Relaxed surfaces of GeNi3O8 (R-3m)

Miller indices refer to the conventional cell with roughly a = 5.6 Å, c = 13.9 Å. A slab's termination, or an adsorbate's site, needn't be the most stable one. Unless it was free, the lattice is the bulk crystal's, which may come from another functional.

A (10-11) slab (6 Ge, 18 Ni and 48 O atoms), relaxed in r2SCAN:
72
Lattice="5.5476 0 0 0 9.7648 0 0 0 27.5957" pbc="T T F"
O 1.916 2.65 7.674
O 1.193 7.161 7.905
O 1.156 3.715 8.008
Ni 2.523 8.182 7.978
O 4.334 8.617 8.04
O 1.566 9.694 7.99
O 4.898 1.726 8.133
O 3.939 4.239 8.103
O 4.042 5.514 8.129
Ge 5.474 0.154 8.56
Ni 5.463 7.389 9.05
Ni 5.317 3.174 9.159
Ni 2.577 3.47 9.188
O 3.889 2.633 10.319
O 1.352 2.544 10.415
O 4.183 7.342 10.425
O 5.454 9.738 10.42
O 5.437 4.732 10.471
O 2.627 4.751 10.522
O 1.147 7.274 10.453
O 2.68 9.757 10.478
Ni 1.275 8.927 11.43
Ni 4.059 8.95 11.434
Ge 2.625 1.579 11.509
Ni 1.261 4.037 11.543
Ni 4.01 4.059 11.525
Ge 5.411 6.547 11.591
O 5.438 8.191 12.446
O 2.648 3.201 12.465
O 2.669 8.303 12.504
O 1.406 0.668 12.58
O 3.906 0.698 12.562
O 5.402 3.39 12.569
O 1.098 5.551 12.609
O 4.171 5.563 12.603
Ni 5.405 4.803 13.766
Ni 2.665 9.685 13.766
O 4.171 4.043 14.929
O 1.098 4.055 14.923
O 2.669 1.302 15.028
O 5.402 6.216 14.964
O 1.406 8.938 14.952
O 3.906 8.908 14.971
O 5.438 1.415 15.086
O 2.648 6.405 15.067
Ge 5.411 3.059 15.942
Ni 4.01 5.547 16.007
Ni 1.261 5.569 15.989
Ge 2.625 8.027 16.024
Ni 1.275 0.678 16.102
Ni 4.059 0.656 16.098
O 2.627 4.855 17.01
O 1.147 2.332 17.079
O 4.183 2.264 17.107
O 5.437 4.874 17.061
O 1.352 7.062 17.117
O 2.68 9.614 17.055
O 5.454 9.633 17.112
O 3.889 6.973 17.213
Ni 2.577 6.136 18.344
Ni 5.317 6.431 18.373
Ni 5.463 2.217 18.482
Ge 5.474 9.452 18.972
O 4.042 4.092 19.404
O 3.939 5.367 19.429
O 4.898 7.88 19.399
O 4.334 0.988 19.492
O 1.156 5.891 19.524
O 1.566 9.677 19.543
Ni 2.523 1.423 19.555
O 1.193 2.445 19.627
O 1.916 6.956 19.858

A (10-11) slab (3 Ge, 9 Ni and 24 O atoms), relaxed in r2SCAN with the first 12 atoms held:
36
Lattice="5.5476 0 0 -2.7738 4.8824 0 0 0 26.4152" pbc="T T F"
Ni 2.774 3.229 11.529
O 1.519 2.502 12.709
O 4.029 2.502 12.709
O 2.774 4.64 12.734
O 0 4.819 12.833
Ge 2.774 1.576 13.798
Ni -1.387 4.017 13.798
Ni 1.387 4.017 13.798
O 2.774 3.215 14.763
O 1.519 0.649 14.887
O 4.029 0.649 14.887
O 0 3.395 14.862
Ni 0 1.72 7.128
O 1.272 0.918 8.126
O 4.276 0.918 8.126
O 0 3.228 8.183
O 2.774 3.284 8.246
Ni -1.39 2.478 9.221
Ni 1.39 2.478 9.221
Ge 0 0.012 9.284
O 0 1.67 10.172
O 2.774 1.831 10.275
O -1.515 3.971 10.328
O 1.515 3.971 10.328
Ni 0 4.802 16.094
O -1.233 4.066 17.243
O 1.233 4.066 17.243
O 2.774 1.316 17.289
O 0 1.481 17.374
Ni 1.358 0.692 18.367
Ni 4.19 0.692 18.367
Ge 0 3.133 18.394
O 2.774 4.806 19.24
O 0 4.77 19.338
O 1.28 2.192 19.35
O 4.268 2.192 19.35

A (11-23) slab (10 Ge, 30 Ni and 80 O atoms), relaxed in r2SCAN:
120
Lattice="5.6153 0 0 -0.1347 18.4194 0 0 0 25.8653" pbc="T T F"
O 4.591 9.029 6.585
O 3.457 8.421 6.813
O 1.465 13.043 7.317
O 1.855 17.459 7.511
O 4.143 4.08 7.595
O 4.24 12.833 7.627
O 5.265 17.995 7.602
O 1.347 3.936 7.789
Ni 0.426 16.501 7.924
Ni 0.092 13.928 8.071
Ge 2.793 13.943 8.112
Ni 1.198 0.456 8.216
Ni 4.25 9.5 8.196
Ni 2.824 5.064 8.294
Ge 5.478 5.003 8.405
O 1.393 15.109 8.511
O 4.323 15.17 8.541
O 4.157 6.215 8.662
O 2.613 1.647 8.812
O 1.356 6.138 8.9
O 2.986 10.707 8.909
O 5.504 10.726 8.851
O 0.126 1.776 8.954
Ni 4.232 11.997 9.344
Ni 1.417 2.965 9.407
O 3 13.332 9.823
O 5.446 13.314 9.821
O 2.665 4.272 9.897
O 1.235 18.206 9.944
O 0.181 4.213 10.049
O 4.193 8.87 9.98
O 4.156 18.118 10.071
O 1.445 8.773 10.173
Ni 4.238 14.604 10.432
Ge 2.864 0.872 10.509
Ni 0.035 0.894 10.576
Ge 0.018 9.952 10.578
Ni 2.825 9.969 10.593
Ni 1.432 5.44 10.655
O 1.451 2.032 11.024
O 4.217 11.156 10.994
O 2.986 15.821 11.118
O 5.446 15.858 11.103
O 4.267 1.953 11.215
O 1.433 11.069 11.183
O 2.701 6.636 11.33
O 0.206 6.612 11.381
Ni 4.177 17.148 11.662
Ni 1.446 7.91 11.833
O 3.062 0.006 12.215
O 5.522 0.024 12.211
O 4.202 13.953 12.166
O 0.187 9.198 12.311
O 2.674 9.217 12.282
O 1.445 4.743 12.407
O 1.424 13.852 12.384
O 4.295 4.665 12.598
Ge 0.012 15.044 12.826
Ni 2.813 15.033 12.808
Ni 4.312 1.223 12.933
Ni 1.437 10.433 12.933
Ge 2.863 5.822 13.039
Ni 0.062 5.833 13.057
O 4.195 16.201 13.268
O 1.451 7.014 13.482
O 1.43 16.122 13.459
O 0.201 11.648 13.584
O 2.688 11.667 13.554
O 3.103 2.423 13.655
O 5.563 2.44 13.65
O 4.288 6.913 13.7
Ni 1.429 12.955 14.033
Ni 4.313 3.717 14.204
O 0.174 14.229 14.535
O 2.669 14.253 14.485
O 4.358 0.494 14.65
O 5.504 5.044 14.747
O 1.442 9.796 14.682
O 1.559 0.415 14.842
O 3.044 5.007 14.762
O 4.273 9.71 14.872
Ni 1.443 15.426 15.21
Ni 2.975 1.552 15.289
Ni 0.05 10.897 15.273
Ge 2.857 10.913 15.287
Ge 0.146 1.575 15.356
Ni 4.252 6.261 15.433
O 1.43 12.093 15.693
O 4.334 2.747 15.794
O 2.694 16.652 15.816
O 1.64 2.66 15.921
O 4.297 11.996 15.885
O 5.49 7.534 16.042
O 3.044 7.552 16.045
O 0.21 16.593 15.969
Ni 4.258 8.869 16.521
Ni 1.458 17.9 16.458
O 2.884 0.67 16.911
O 2.986 10.139 17.015
O 5.505 10.158 16.956
O 1.519 14.727 16.966
O 0.397 0.799 17.053
O 4.334 14.65 17.203
O 4.168 5.695 17.324
O 1.482 5.756 17.354
Ge 3.013 15.863 17.46
Ni 1.811 1.99 17.649
Ni 0.051 15.802 17.572
Ni 4.241 11.365 17.669
Ge 0.082 6.923 17.753
Ni 2.783 6.938 17.794
Ni 2.449 4.365 17.942
O 1.528 16.929 18.076
O 4.25 8.033 18.239
O 3.225 2.87 18.263
O 4.347 16.786 18.27
O 1.02 3.406 18.355
O 1.41 7.823 18.548
O 5.033 12.444 19.053
O 3.899 11.836 19.28

A (01-12) slab (3 Ge, 9 Ni and 24 O atoms), relaxed in r2SCAN with the first 12 atoms held:
36
Lattice="5.5476 0 0 0 5.6153 0 0 0 24.0764" pbc="T T F"
O 1.255 4.324 10.936
O 4.293 4.324 10.936
Ge 0 0.135 11.044
Ni 0 2.942 11.044
O 1.255 1.56 11.152
O 4.293 1.56 11.152
O 0 0.32 12.937
O 0 2.799 12.894
Ni 1.387 1.572 13.017
Ni 4.161 1.572 13.017
O 2.774 0.346 13.14
O 2.774 2.824 13.097
O 1.581 1.395 6.965
O 3.966 1.395 6.965
Ni 2.774 0.075 7.144
O 1.54 4.216 7.193
O 4.007 4.216 7.193
Ge 2.774 2.728 7.258
O 2.774 5.516 8.925
O 2.774 3.046 9.084
Ni 1.382 4.293 9.068
Ni 4.166 4.293 9.068
O 0 5.551 9.135
O 0 3.076 9.2
O 1.511 1.571 14.88
O 4.036 1.571 14.88
Ni 2.774 0.201 14.99
Ge 2.774 2.966 15.023
O 1.52 4.44 15.079
O 4.028 4.44 15.079
O 2.774 0.077 16.844
O 2.774 3.215 16.868
Ni 1.337 4.459 16.875
Ni 4.21 4.459 16.875
O 0 3.302 16.993
O 0 5.603 17.069

A (0001) slab (6 Ge, 18 Ni and 48 O atoms), relaxed in r2SCAN:
72
Lattice="5.5476 0 0 0 9.6087 0 0 0 27.8169" pbc="T T F"
O 0.4 3.215 7.341
Ni 0.13 4.87 7.359
O 5.124 9.47 7.354
Ni 5.465 1.582 7.784
O 0.61 6.705 7.809
Ni 1.127 8.639 7.774
O 3.734 2.094 7.9
O 2.79 7.966 7.852
O 1.553 0.791 8.082
O 4.254 5.251 8.294
O 3.716 8.591 8.444
Ge 2.782 1.525 9.233
Ge 5.276 6.341 9.332
O 1.523 2.326 10.417
O 2.762 0.142 10.514
O 1.115 7.118 10.487
O 5.491 0.001 10.642
O 3.999 2.318 10.558
O 5.484 4.941 10.58
O 4.164 7.148 10.565
O 2.703 4.818 10.673
Ni 1.349 0.804 11.562
Ni 4.121 0.807 11.614
Ni 2.719 3.201 11.582
Ni 1.306 5.615 11.607
Ni 4.075 5.602 11.644
Ni 5.476 8.011 11.603
O 2.713 1.604 12.519
O 5.474 6.419 12.556
O 1.214 8.891 12.643
O 5.524 1.452 12.666
O 1.438 4.077 12.663
O 3.945 4.079 12.693
O 2.696 6.262 12.694
O 4.253 8.888 12.7
Ge 5.518 0 13.908
Ge 2.664 4.804 13.908
O 4.253 0.721 15.117
O 2.696 3.346 15.123
O 3.945 5.529 15.124
O 1.214 0.718 15.174
O 1.438 5.532 15.153
O 5.524 8.156 15.151
O 5.474 3.189 15.26
O 2.713 8.005 15.298
Ni 5.476 1.598 16.214
Ni 1.306 3.993 16.21
Ni 4.075 4.006 16.173
Ni 2.719 6.407 16.235
Ni 4.121 8.801 16.203
Ni 1.349 8.805 16.255
O 2.703 4.791 17.144
O 5.484 4.667 17.237
O 5.491 9.608 17.175
O 1.115 2.49 17.33
O 4.164 2.461 17.252
O 3.999 7.291 17.259
O 2.762 9.466 17.303
O 1.523 7.283 17.4
Ge 5.276 3.267 18.485
Ge 2.782 8.084 18.584
O 3.716 1.018 19.373
O 4.254 4.358 19.523
O 1.553 8.817 19.735
O 3.734 7.515 19.917
Ni 1.127 0.969 20.043
O 2.79 1.643 19.965
O 0.61 2.904 20.008
Ni 5.465 8.026 20.033
O 5.124 0.138 20.463
Ni 0.13 4.739 20.458
O 0.4 6.394 20.476
